Relaxed structures from a DFT study of the reaction Si-N + HCl → Si-Cl + H-N of one molecule with one Si-N bond in amorphous SiOCN with 11% H (modelled as Si40O40N18C10H14)

They can include metastable forms, forms that only their symmetry keeps from distorting, and reference structures, such as a clean host or a free molecule. Many lattices were held, and may come from another functional. Learned potentials proposed many of the starting structures, and made any amorphous part.

A cell of the film after the reaction (10 C, 1 Cl, 15 H, 18 N, 40 O and 40 Si atoms), relaxed in r2SCAN+rVV10:
124
Lattice="11.8071 -0.0246 -0.1788 -0.0242 11.4162 0.0065 -0.1796 0.0069 11.4107" pbc="T T T"
O 5.88 7.726 -0.069
Si 10.02 10.126 -0.139
C 0.731 0.796 0.042
Si 5.194 6.218 -0.041
C 2.25 3.48 0.057
Si 7.69 4.79 0.321
C 3.306 6.585 0.347
Si 8.99 7.566 0.266
Si 10.767 3.929 0.448
N 1.519 9.342 0.636
C 4.261 9.603 0.646
H 3.82 10.593 0.559
O 4.022 1.289 0.769
N 6.089 5.102 1.037
Si 1.271 2.331 1.102
Si 2.939 8.416 1.133
Si 2.627 5.116 1.324
H 5.116 9.644 1.334
C 9.181 4.354 1.351
N 10.823 10.019 1.383
Si 0.667 10.667 1.357
O 11.74 3.078 1.489
H 9.026 3.42 1.91
N 9.145 7.719 1.956
H 9.303 5.158 2.091
Si 3.861 1.661 2.333
O 2.3 2.213 2.396
Si 5.383 4.262 2.402
O 3.847 4.77 2.371
H 0.311 5.374 2.4
H 8.302 7.859 2.519
Si 10.441 8.735 2.471
O 5.137 2.633 2.561
C 1.354 5.526 2.672
O 2.678 8.088 2.704
O 1.248 11.098 2.826
O -0.008 7.919 2.851
Si 1.401 7.269 3.297
O 3.787 0.439 3.389
H 1.585 4.8 3.462
H 8.4 1.908 3.643
N 6.356 4.486 3.763
O 9.919 9.256 3.918
H 6.579 5.462 3.978
Si 2.324 0.053 4.059
H 9.327 3.336 4.089
C 8.631 2.583 4.484
H 1.655 2.315 4.576
Cl 6.637 8.051 4.597
O 10.301 0.289 4.849
O 1.478 7.577 4.905
O 2.512 10.082 4.888
Si 7.052 3.466 4.966
C 1.677 1.402 5.186
Si 10.396 10.122 5.177
H 0.621 1.151 5.335
H 8.676 7.265 5.455
Si 1.546 9.033 5.637
Si 9.547 1.496 5.67
O 6.072 2.393 5.711
O 0.083 9.715 5.745
O 7.455 4.649 6.006
H 0.724 6.322 6.177
O 9.42 9.786 6.434
O 10.725 2.21 6.549
N 8.504 7.137 6.46
O 8.478 0.774 6.672
O 9.964 4.835 6.707
Si 2.344 1.922 6.864
Si 8.479 5.395 6.932
N 0.746 5.623 6.913
Si 6.945 8.124 6.915
O 3.916 1.579 6.96
H 9.267 7.589 6.98
N 6.758 9.859 6.959
O 2.388 3.542 7.076
O 5.591 7.263 7.099
O 2.048 8.719 7.119
Si 5.454 2.004 7.165
O 3.553 5.899 7.242
Si 8.268 10.671 7.196
Si 2.213 5.065 7.576
Si 11.25 5.083 7.675
O 4.026 10.335 7.778
O 6.045 0.705 7.936
Si 11.538 2.092 7.953
N 1.237 1.288 8.09
O 5.804 3.259 8.125
Si 5.603 10.562 8.079
Si 4.583 6.691 8.239
O 7.992 5.327 8.439
Si 2.856 9.354 8.359
N 0.005 3.709 8.745
O 10.684 6.213 8.736
N 7.526 7.926 8.688
O 8.474 10.523 8.8
O 10.672 1.149 8.948
N 2.089 5.307 9.299
C 3.684 7.996 9.268
Si 7.258 6.42 9.419
N 1.756 10.208 9.402
Si 1.636 0.496 9.631
Si 5.825 3.919 9.596
C 5.492 5.729 9.568
Si 7.6 9.377 9.597
N 5.942 9.928 9.66
O 3.082 1.225 9.833
Si 1.012 4.249 10.132
Si 2.424 6.835 10.061
N 0.862 7.576 10.077
Si 11.298 6.558 10.216
O 11.034 9.794 10.163
Si 0.751 9.236 10.437
O 4.712 3.158 10.478
O 7.196 3.74 10.506
Si 4.85 8.909 10.535
Si 10.629 1.252 10.569
O 10.15 2.774 10.818
Si 3.46 2.321 10.96
N 7.954 6.291 10.983
O 9.461 0.277 11.101
N -0.18 5.073 11.148
N 8.457 9.143 11.054
O 10.369 7.365 11.234

A cell of the film with the gas or its products, at a minimum along the reaction's path (10 C, 1 Cl, 15 H, 18 N, 40 O and 40 Si atoms), relaxed in r2SCAN+rVV10:
124
Lattice="11.8071 -0.0246 -0.1788 -0.0242 11.4162 0.0065 -0.1796 0.0069 11.4107" pbc="T T T"
Si 10.028 10.149 -0.071
C 2.145 3.475 -0.022
Si 5.195 6.259 -0.005
O 5.877 7.774 -0.039
C 0.714 0.8 0.094
Si 7.655 4.832 0.347
C 3.283 6.64 0.327
Si 9 7.576 0.276
Si 10.76 3.97 0.401
N 1.512 9.38 0.631
H 3.816 10.661 0.569
C 4.256 9.667 0.652
O 4.274 1.7 0.972
Si 1.218 2.358 1.102
N 6.121 5.207 1.134
Si 2.93 8.458 1.113
Si 2.55 5.1 1.155
C 9.183 4.36 1.323
H 5.097 9.702 1.355
N 10.828 10.007 1.449
Si 0.669 10.681 1.403
O 11.69 3.124 1.479
O 3.848 4.396 1.778
H 9.12 3.397 1.85
N 9.16 7.677 1.977
H 9.354 5.141 2.078
O 2.197 2.234 2.418
Si 3.816 1.891 2.517
H 8.306 7.859 2.503
Si 10.468 8.686 2.51
Si 5.282 4.449 2.581
H 0.454 5.181 2.612
H 7.428 3.44 2.696
C 1.495 5.498 2.692
O 2.679 8.142 2.682
O 0.01 7.854 2.888
O 1.245 11.086 2.878
O 4.905 2.884 3.19
Si 1.464 7.246 3.285
O 3.759 0.517 3.396
N 6.963 4.041 3.379
H 7.522 4.9 3.404
H 1.947 4.852 3.458
H 8.649 1.729 3.676
Cl 4.881 5.913 4.014
O 9.917 9.169 3.972
Si 2.343 0.058 4.09
H 9.552 3.181 4.125
C 8.866 2.415 4.511
H 1.488 2.248 4.688
O 10.467 0.164 4.925
O 1.61 7.529 4.891
O 2.566 10.072 4.89
Si 7.297 3.251 4.99
Si 10.468 9.993 5.241
C 1.698 1.351 5.29
H 0.705 0.971 5.547
H 8.717 7.631 5.54
Si 1.644 8.977 5.632
Si 9.731 1.378 5.728
O 6.217 2.287 5.704
O 0.146 9.557 5.755
O 7.51 4.559 5.869
H 0.696 6.338 6.114
N 8.084 7.181 6.193
O 9.496 9.721 6.507
O 10.859 2.185 6.565
O 9.922 5.058 6.598
O 8.61 0.722 6.713
Si 8.389 5.585 6.736
Si 2.407 2 6.918
N 0.725 5.724 6.92
O 3.99 1.701 7.019
O 2.371 3.63 7.014
N 6.822 9.838 6.954
O 5.569 7.433 7.139
O 2.143 8.718 7.122
Si 5.552 2.027 7.178
Si 7.033 8.128 7.161
Si 8.351 10.627 7.239
O 3.557 5.971 7.255
Si 2.196 5.146 7.557
Si 11.178 5.196 7.624
O 4.056 10.395 7.795
O 6.114 0.708 7.93
Si 11.608 2.155 8.007
O 5.944 3.299 8.09
Si 5.645 10.575 8.074
N 1.362 1.44 8.241
O 7.908 5.42 8.27
Si 4.58 6.771 8.253
Si 2.876 9.412 8.373
N -0.062 3.806 8.701
O 10.634 6.268 8.748
N 7.581 7.959 8.807
O 8.49 10.535 8.852
O 10.742 1.164 8.964
N 2.068 5.36 9.282
C 3.685 8.059 9.295
Si 7.29 6.409 9.415
N 1.735 10.254 9.388
Si 5.815 3.981 9.552
C 5.507 5.792 9.571
Si 1.68 0.533 9.738
Si 7.613 9.424 9.686
N 5.958 9.957 9.669
Si 2.41 6.89 10.045
O 3.148 1.104 10.132
Si 0.963 4.293 10.073
N 0.846 7.627 10.059
Si 11.283 6.613 10.199
O 11.015 9.833 10.202
O 4.59 3.254 10.283
Si 0.737 9.282 10.432
O 7.135 3.781 10.535
Si 10.641 1.261 10.585
Si 4.851 8.953 10.554
O 10.161 2.795 10.784
Si 3.483 2.416 11.043
N 11.617 5.105 10.957
N 7.992 6.288 10.972
O 9.47 0.302 11.147
N 8.447 9.182 11.145
O 10.377 7.419 11.244

A cell of the film after the reaction (10 C, 1 Cl, 15 H, 18 N, 40 O and 40 Si atoms), relaxed in r2SCAN+rVV10:
124
Lattice="11.8071 -0.0246 -0.1788 -0.0242 11.4162 0.0065 -0.1796 0.0069 11.4107" pbc="T T T"
Si 10.029 10.148 -0.071
C 2.145 3.475 -0.022
Si 5.195 6.258 -0.006
O 5.876 7.774 -0.039
C 0.716 0.798 0.093
Si 7.652 4.829 0.348
C 3.283 6.637 0.326
Si 9.001 7.574 0.278
Si 10.76 3.966 0.4
N 1.512 9.378 0.631
H 3.814 10.66 0.566
C 4.255 9.666 0.65
O 4.276 1.699 0.968
Si 1.219 2.356 1.102
N 6.119 5.206 1.134
Si 2.93 8.456 1.112
Si 2.549 5.097 1.154
C 9.179 4.349 1.322
H 5.097 9.703 1.352
N 10.829 10.007 1.449
Si 0.671 10.679 1.403
O 11.691 3.121 1.478
H 9.113 3.376 1.832
O 3.844 4.395 1.786
N 9.164 7.675 1.978
H 9.349 5.117 2.09
O 2.202 2.232 2.416
Si 3.822 1.891 2.514
H 8.31 7.856 2.505
Si 10.47 8.686 2.51
Si 5.281 4.45 2.582
H 0.441 5.202 2.59
H 7.467 3.511 2.707
C 1.486 5.499 2.685
O 2.682 8.14 2.682
O 0.014 7.856 2.885
O 1.249 11.086 2.876
O 4.92 2.88 3.181
Si 1.465 7.245 3.284
O 3.762 0.519 3.395
N 6.963 4.074 3.396
H 1.917 4.839 3.451
H 7.485 4.955 3.454
H 8.654 1.75 3.667
Cl 4.864 5.912 4.015
O 9.92 9.166 3.973
Si 2.347 0.058 4.088
H 9.55 3.199 4.142
C 8.864 2.424 4.512
H 1.472 2.24 4.69
O 10.457 0.166 4.916
O 1.608 7.531 4.89
O 2.572 10.071 4.888
Si 7.292 3.256 4.993
Si 10.469 9.996 5.238
C 1.696 1.346 5.29
H 0.709 0.953 5.553
H 8.737 7.629 5.564
Si 1.646 8.98 5.629
Si 9.727 1.38 5.724
O 6.214 2.286 5.702
O 0.15 9.57 5.75
O 7.503 4.553 5.89
H 0.699 6.337 6.112
N 8.085 7.176 6.194
O 9.499 9.721 6.507
O 10.859 2.181 6.562
O 9.922 5.055 6.597
O 8.608 0.722 6.711
Si 8.39 5.581 6.744
Si 2.407 1.997 6.917
N 0.727 5.718 6.915
O 3.989 1.696 7.017
O 2.375 3.627 7.014
N 6.823 9.836 6.954
O 5.571 7.43 7.139
O 2.141 8.719 7.12
Si 5.551 2.025 7.177
Si 7.034 8.126 7.162
Si 8.352 10.626 7.238
O 3.558 5.969 7.254
Si 2.198 5.144 7.556
Si 11.181 5.193 7.622
O 4.057 10.392 7.793
O 6.114 0.707 7.928
Si 11.608 2.151 8.004
O 5.943 3.297 8.089
Si 5.646 10.573 8.073
N 1.362 1.437 8.239
O 7.916 5.418 8.281
Si 4.581 6.77 8.252
Si 2.876 9.411 8.371
N -0.061 3.802 8.699
O 10.639 6.268 8.743
N 7.582 7.958 8.809
O 8.492 10.534 8.851
O 10.743 1.16 8.962
N 2.066 5.359 9.28
C 3.686 8.057 9.293
Si 7.291 6.409 9.419
N 1.736 10.253 9.388
Si 5.815 3.981 9.55
C 5.508 5.791 9.57
Si 1.681 0.532 9.737
Si 7.614 9.424 9.687
N 5.958 9.956 9.669
Si 2.411 6.888 10.044
O 3.149 1.105 10.129
Si 0.962 4.291 10.071
N 0.847 7.626 10.059
Si 11.284 6.611 10.197
O 11.016 9.832 10.202
O 4.586 3.257 10.28
Si 0.738 9.281 10.432
O 7.133 3.78 10.535
Si 10.643 1.258 10.583
Si 4.851 8.952 10.552
O 10.161 2.792 10.782
Si 3.483 2.416 11.04
N 11.614 5.102 10.955
N 7.99 6.287 10.977
O 9.471 0.301 11.147
N 8.449 9.181 11.146
O 10.377 7.417 11.241

A cell of the film with the gas or its products, at a minimum along the reaction's path (10 C, 1 Cl, 15 H, 18 N, 40 O and 40 Si atoms), relaxed in r2SCAN+rVV10:
124
Lattice="11.8071 -0.0246 -0.1788 -0.0242 11.4162 0.0065 -0.1796 0.0069 11.4107" pbc="T T T"
Si 10.033 10.103 -0.086
Si 5.192 6.163 -0.03
O 5.864 7.696 0.012
C 0.729 0.766 0.058
C 2.239 3.453 0.055
Si 9.024 7.522 0.303
Si 7.696 4.735 0.352
C 3.311 6.547 0.359
Si 10.771 3.902 0.47
H 3.743 10.569 0.455
N 1.513 9.31 0.65
C 4.232 9.61 0.612
O 4.025 1.268 0.77
Si 1.271 2.304 1.11
N 6.093 5.057 1.058
Si 2.937 8.394 1.132
Si 2.63 5.079 1.333
H 5.063 9.763 1.31
C 9.178 4.288 1.383
N 10.836 9.993 1.43
Si 0.677 10.64 1.382
O 11.747 3.054 1.509
H 9.038 3.338 1.916
N 9.212 7.644 1.99
H 6.047 7.938 1.96
H 9.29 5.075 2.142
Si 3.863 1.629 2.338
O 2.304 2.182 2.401
Si 5.389 4.222 2.433
O 3.85 4.733 2.385
H 0.313 5.395 2.381
Si 10.466 8.704 2.518
O 5.139 2.594 2.577
H 8.375 7.733 2.568
C 1.357 5.51 2.67
O 2.708 8.068 2.704
O 1.269 11.062 2.847
O 0.037 7.934 2.932
Si 1.443 7.242 3.317
Cl 6.092 7.961 3.261
O 3.797 0.405 3.393
H 1.55 4.772 3.46
H 8.381 1.729 3.625
N 6.372 4.41 3.796
H 9.28 3.19 4.031
H 6.67 5.364 4.002
O 9.891 9.218 3.953
Si 2.342 0.018 4.081
C 8.6 2.431 4.444
H 1.672 2.279 4.586
O 10.358 0.229 4.901
O 1.583 7.521 4.923
O 2.553 10.049 4.911
Si 7.051 3.333 4.977
C 1.688 1.37 5.202
Si 10.43 10.058 5.215
H 0.629 1.12 5.339
Si 1.595 8.98 5.648
Si 9.543 1.428 5.677
O 6.02 2.284 5.696
H 8.789 7.535 5.651
O 0.122 9.633 5.714
O 7.52 4.386 6.089
H 0.738 6.3 6.163
N 8.081 7.072 6.213
O 9.486 9.723 6.49
O 10.674 2.216 6.559
O 9.96 5.027 6.62
O 8.488 0.69 6.682
Si 8.414 5.485 6.805
Si 2.33 1.906 6.887
N 0.758 5.644 6.936
O 3.891 1.532 7.03
N 6.811 9.745 6.957
O 2.382 3.53 7.069
O 5.58 7.333 7.144
O 2.066 8.68 7.142
Si 5.442 1.935 7.175
Si 7.041 8.04 7.176
Si 8.314 10.591 7.222
O 3.574 5.868 7.263
Si 2.212 5.053 7.584
Si 11.21 5.133 7.648
O 4.052 10.269 7.781
O 6.059 0.624 7.907
Si 11.501 2.103 7.96
N 1.207 1.294 8.111
O 5.803 3.186 8.141
Si 5.632 10.484 8.065
Si 4.591 6.676 8.258
O 7.985 5.349 8.361
Si 2.864 9.322 8.381
N -0.039 3.728 8.724
O 10.675 6.211 8.767
N 7.575 7.886 8.829
O 8.472 10.481 8.837
O 10.656 1.141 8.961
N 2.09 5.278 9.309
C 3.687 7.962 9.3
N 1.754 10.189 9.409
Si 7.312 6.338 9.457
Si 1.622 0.481 9.636
Si 5.831 3.88 9.594
C 5.517 5.703 9.582
Si 7.618 9.363 9.685
N 5.953 9.878 9.671
O 3.073 1.2 9.839
Si 0.986 4.229 10.122
Si 2.423 6.8 10.077
N 0.871 7.553 10.092
Si 11.303 6.537 10.226
O 11.031 9.775 10.197
Si 0.749 9.213 10.447
O 4.71 3.141 10.489
O 7.207 3.717 10.505
Si 4.85 8.871 10.547
Si 10.626 1.225 10.584
O 10.156 2.748 10.838
Si 3.455 2.3 10.962
N 7.984 6.237 11.029
O 9.464 0.249 11.132
N 8.46 9.122 11.141
N -0.186 5.052 11.165
O 10.393 7.361 11.248

A cell of the film with the gas or its products, at a minimum along the reaction's path (10 C, 1 Cl, 15 H, 18 N, 40 O and 40 Si atoms), relaxed in r2SCAN+rVV10:
124
Lattice="11.8071 -0.0246 -0.1788 -0.0242 11.4162 0.0065 -0.1796 0.0069 11.4107" pbc="T T T"
O 10.585 7.362 -0.142
O 5.907 7.706 -0.057
Si 10.054 10.115 -0.099
C 0.748 0.781 0.047
C 2.262 3.468 0.047
Si 5.223 6.194 -0.037
Si 7.717 4.748 0.337
Si 9.024 7.541 0.293
C 3.336 6.566 0.353
Si 10.791 3.916 0.462
H 3.838 10.58 0.541
N 1.548 9.335 0.637
C 4.285 9.594 0.643
O 4.039 1.278 0.763
N 6.118 5.075 1.045
Si 1.292 2.319 1.1
Si 2.964 8.403 1.13
Si 2.656 5.096 1.325
H 5.137 9.652 1.331
C 9.198 4.306 1.372
N 10.855 10.002 1.419
Si 0.698 10.653 1.372
O 11.766 3.064 1.5
H 9.057 3.359 1.911
N 9.18 7.683 1.986
H 9.307 5.098 2.126
Si 3.88 1.644 2.329
O 2.322 2.198 2.394
Si 5.414 4.237 2.415
O 3.876 4.751 2.378
H 0.336 5.379 2.377
H 8.333 7.807 2.54
Si 10.462 8.719 2.509
O 5.156 2.61 2.563
C 1.377 5.514 2.664
O 2.691 8.082 2.697
O 1.284 11.078 2.839
O 0.013 7.914 2.918
Si 1.433 7.249 3.304
O 3.814 0.423 3.389
H 1.584 4.782 3.456
H 8.41 1.749 3.617
Cl 5.792 7.847 3.677
N 6.407 4.418 3.772
H 6.74 5.366 3.949
O 9.898 9.24 3.946
H 9.308 3.21 4.025
Si 2.358 0.034 4.072
C 8.628 2.451 4.436
H 1.678 2.29 4.574
O 10.374 0.25 4.891
O 1.578 7.537 4.909
H 5.374 7.526 4.856
O 2.567 10.061 4.898
Si 7.078 3.351 4.963
C 1.701 1.384 5.194
Si 10.441 10.079 5.206
H 0.644 1.128 5.335
H 8.767 7.542 5.589
Si 1.603 8.997 5.634
Si 9.565 1.449 5.671
O 6.041 2.307 5.679
O 0.134 9.656 5.702
O 7.543 4.412 6.07
H 0.745 6.32 6.161
N 8.11 7.095 6.221
O 9.5 9.747 6.482
O 10.697 2.235 6.552
O 9.981 5.042 6.622
O 8.506 0.713 6.674
Si 8.436 5.504 6.799
Si 2.346 1.929 6.875
N 0.771 5.674 6.941
N 6.825 9.765 6.946
O 3.909 1.558 7.011
O 2.394 3.555 7.051
O 5.591 7.355 7.109
O 2.082 8.695 7.125
Si 5.46 1.957 7.157
O 3.589 5.894 7.244
Si 7.063 8.063 7.173
Si 8.327 10.614 7.213
Si 2.227 5.075 7.576
Si 11.226 5.156 7.654
O 4.066 10.284 7.758
O 6.074 0.643 7.886
Si 11.522 2.125 7.955
N 1.228 1.317 8.103
O 5.822 3.203 8.125
Si 5.644 10.506 8.053
Si 4.608 6.695 8.246
O 7.998 5.372 8.349
Si 2.879 9.339 8.365
N -0.019 3.748 8.722
O 10.688 6.23 8.776
N 7.572 7.906 8.823
O 8.483 10.501 8.827
O 10.676 1.159 8.953
N 2.114 5.295 9.301
C 3.702 7.982 9.285
Si 7.319 6.354 9.448
N 1.771 10.205 9.392
Si 1.641 0.497 9.626
Si 5.848 3.894 9.581
C 5.529 5.713 9.564
Si 7.624 9.387 9.677
N 5.961 9.91 9.66
O 3.094 1.212 9.829
Si 1.009 4.247 10.117
Si 2.444 6.817 10.072
N 0.888 7.567 10.095
Si 11.318 6.556 10.236
O 11.053 9.784 10.188
Si 0.774 9.23 10.439
O 4.734 3.147 10.478
O 7.225 3.732 10.489
Si 4.871 8.886 10.54
Si 10.646 1.241 10.575
O 10.175 2.764 10.83
Si 3.476 2.311 10.953
N 8.006 6.248 11.011
O 9.487 0.262 11.122
N 8.48 9.14 11.122
N -0.163 5.067 11.164

A cell of the film after the reaction (10 C, 1 Cl, 15 H, 18 N, 40 O and 40 Si atoms), relaxed in r2SCAN+rVV10:
124
Lattice="11.8071 -0.0246 -0.1788 -0.0242 11.4162 0.0065 -0.1796 0.0069 11.4107" pbc="T T T"
O 10.636 7.47 -0.15
Si 10.033 10.162 -0.141
C 0.686 0.825 0.069
C 2.226 3.526 0.112
Si 7.779 4.898 0.203
Si 9.045 7.599 0.179
Si 10.741 3.997 0.398
C 3.374 6.652 0.357
H 3.813 10.691 0.606
N 1.527 9.402 0.655
C 4.273 9.706 0.66
N 6.304 5.437 0.908
Si 1.157 2.36 1.082
Si 2.957 8.485 1.14
O 4.321 1.884 1.247
C 9.179 4.42 1.297
Si 2.734 5.114 1.282
H 5.127 9.745 1.347
N 10.796 10.004 1.393
Si 0.628 10.669 1.423
O 11.66 3.146 1.469
H 9.004 3.482 1.838
H 6.232 5.445 1.916
N 9.141 7.687 1.89
H 9.305 5.218 2.04
O 4.074 4.546 2.059
O 1.992 2.034 2.432
H 8.276 7.841 2.404
H 0.518 5.211 2.459
Si 10.441 8.687 2.457
H 6.692 3.122 2.554
Si 3.563 1.722 2.678
C 1.539 5.509 2.7
O 2.68 8.143 2.706
O -0.006 7.863 2.875
O 1.094 10.968 2.965
O 3.615 0.247 3.326
Si 1.442 7.255 3.292
N 6.469 3.708 3.358
Si 4.801 4.099 3.43
H 1.845 4.852 3.529
H 8.79 1.759 3.556
O 4.031 2.736 3.85
O 9.879 9.198 3.905
H 9.586 3.249 4.057
Si 2.205 11.328 4.153
C 8.915 2.452 4.402
H 1.344 2.111 4.75
Si 7.295 3.248 4.82
Cl 4.589 5.588 4.753
O 10.484 0.178 4.904
O 1.557 7.474 4.913
O 2.496 9.964 4.965
Si 10.418 10 5.195
H 8.507 7.628 5.281
C 1.668 1.252 5.354
O 7.592 4.604 5.627
H 0.724 0.819 5.702
Si 9.758 1.429 5.675
O 6.31 2.319 5.741
Si 1.551 8.895 5.703
O 0.057 9.483 5.773
H 0.702 6.268 6.114
N 8.046 7.225 6.089
O 9.416 9.75 6.433
O 10.905 2.197 6.55
O 9.937 5.097 6.595
Si 8.385 5.612 6.584
O 8.617 0.783 6.651
Si 2.438 1.995 6.928
N 6.78 9.894 6.881
O 4.019 1.7 6.97
O 2.4 3.632 7.016
N 0.733 5.717 6.963
O 5.52 7.506 7.093
Si 7.005 8.177 7.068
Si 5.575 2.062 7.159
O 2.057 8.692 7.198
Si 8.311 10.692 7.168
O 3.526 6.015 7.307
Si 2.199 5.137 7.599
Si 11.173 5.204 7.652
O 4.028 10.409 7.76
O 6.116 0.743 7.927
Si 11.646 2.175 8.008
Si 5.622 10.615 8.021
O 5.853 3.341 8.099
O 7.842 5.451 8.099
Si 4.586 6.826 8.245
N 1.425 1.479 8.306
Si 2.864 9.431 8.383
N -0.025 3.816 8.741
N 7.573 8.003 8.699
O 10.651 6.288 8.771
O 8.473 10.583 8.778
O 10.743 1.19 8.933
N 2.109 5.357 9.33
Si 7.333 6.439 9.287
C 3.698 8.095 9.31
N 1.78 10.295 9.432
C 5.537 5.838 9.532
Si 5.812 4.014 9.562
Si 7.611 9.454 9.602
N 5.958 10.013 9.614
Si 1.716 0.572 9.811
Si 1.008 4.312 10.137
Si 2.453 6.899 10.079
N 0.894 7.639 10.081
Si 11.321 6.628 10.213
O 11.051 9.854 10.165
O 3.166 1.125 10.348
O 4.673 3.259 10.424
O 7.2 3.821 10.439
Si 0.769 9.301 10.445
Si 10.62 1.286 10.549
Si 4.861 9.04 10.524
O 10.144 2.819 10.774
N 8.163 6.301 10.77
N 8.47 9.19 11.041
O 9.456 0.311 11.092
Si 3.55 2.461 11.21
N -0.175 5.142 11.156
Si 5.095 6.393 11.314
O 5.773 7.901 11.29

A cell of the film with the gas or its products, at a minimum along the reaction's path (10 C, 1 Cl, 15 H, 18 N, 40 O and 40 Si atoms), relaxed in r2SCAN+rVV10:
124
Lattice="11.6475 0.0188 0.1176 0.0186 11.5256 -0.0268 0.1177 -0.0266 11.4698" pbc="T T T"
O 2.419 11.391 0.01
H 6.199 3.103 0.328
O 0.152 4.12 0.293
Si 7.432 5.018 0.39
N 4.1 5.775 0.363
Si 5.252 7.07 0.592
C 9.309 5.079 0.694
O 11.599 6.9 0.677
Si 8.057 7.796 0.721
O 7.47 9.3 0.689
O 0.116 0.787 0.881
Si 10.353 3.547 0.905
Si 8.109 10.797 0.935
N 6.861 6.553 0.989
H 3.73 8.889 1
N 6.583 3.652 1.106
Si 11.279 10.8 1.29
C 4.439 8.36 1.644
Si 3.42 5.109 1.811
O 1.808 5.254 1.764
N 9.659 10.465 1.781
Si 0.724 6.477 1.976
H 5.164 9.114 1.961
O 7.225 0.026 2.103
O 4.004 3.619 2.107
N 9.063 7.633 2.087
Si 9.388 5.961 2.338
O 0.699 10.308 2.263
Si 5.583 3.311 2.494
H 11.346 2.171 2.679
C 10.612 2.983 2.712
N 1.689 7.758 2.765
Si 9.521 9.091 2.856
O 3.851 6.066 3.046
Si 3.45 7.657 3.031
O 5.666 1.79 3.073
H 9.682 2.537 3.101
O 8.289 5.142 3.226
C 10.983 5.944 3.199
Si 0.842 9.149 3.362
Si 6.41 0.373 3.462
O 5.914 4.334 3.717
O 5.366 10.654 3.671
N 10.875 8.737 3.85
O 8.266 9.284 3.886
Si 11.124 4.29 3.985
Si 7.035 5.353 4.226
O 6.68 6.954 4.25
H 1.833 3.957 4.323
Si 10.689 7.176 4.547
N 3.891 8.32 4.547
O 1.566 9.889 4.593
H 8.505 0.328 4.721
N 0.966 4.259 4.758
Si 7.698 8.104 4.865
Si 4.947 9.669 4.91
C 7.467 0.534 5.022
O 10.076 4.379 5.265
N 9.114 7.023 5.33
H 7.446 1.581 5.363
O 0.177 6.856 5.532
O 7.513 4.923 5.739
O 2.639 6.108 5.815
Si 1.119 5.565 5.876
C 6.597 9.202 5.919
Si 3.356 7.536 6.038
Si 2.238 10.145 6.019
N 3.925 10.55 5.991
Si 9.056 5.345 6.075
Si 7.112 11.007 6.517
H 9.573 7.757 6.703
O 4.748 7.194 6.761
O 1.399 11.359 6.756
N 2.346 8.64 6.934
O 5.79 0.18 7.321
Si 5.963 8.141 7.276
H 3.647 2.002 7.388
O 0.668 5.189 7.38
Si 4.558 10.7 7.596
N 9.538 5.153 7.71
O 8.197 11.076 7.728
Cl 9.836 8.441 7.795
H 2.276 3.028 7.86
C 2.851 2.134 8.134
O 6.866 7.014 8.079
Si 1.828 0.56 8.215
N 5.314 9.3 8.33
H 8.923 5.656 8.355
Si 11.072 4.948 8.504
Si 2.312 9.112 8.59
C 3.112 10.839 8.741
O 9.52 1.466 8.878
O 0.758 9.276 8.983
O 4.678 5.765 9.061
Si 8.807 0 9.18
N 11.589 3.473 9.293
Si 6.198 6.317 9.403
O 9.959 10.425 9.5
C 0.474 0.599 9.555
H 7.29 4.27 9.576
Si 10.793 2.006 9.732
O 3.196 8.227 9.653
O 11.039 5.998 9.757
Si 4.764 8.768 9.84
Si 3.532 2.331 9.869
Si 11.517 10.407 9.863
O 2.226 4.965 10.051
N 7.166 5.107 10.147
O 4.452 3.589 10.226
O 4.489 1.098 10.345
Si 3.848 5.099 10.285
Si 1.142 3.803 10.441
Si 3.75 11.193 10.419
N 5.774 7.598 10.474
H 6.836 11.371 10.662
C 7.867 0.16 10.805
N 2.106 2.439 10.881
O 4.779 10.046 10.866
H 7.823 1.232 11.037
O 9.239 7.499 10.959
Si 1.347 0.93 11.164
O 10.141 2.339 11.248
Si 10.428 6.37 11.208
O 11.637 9.935 11.406
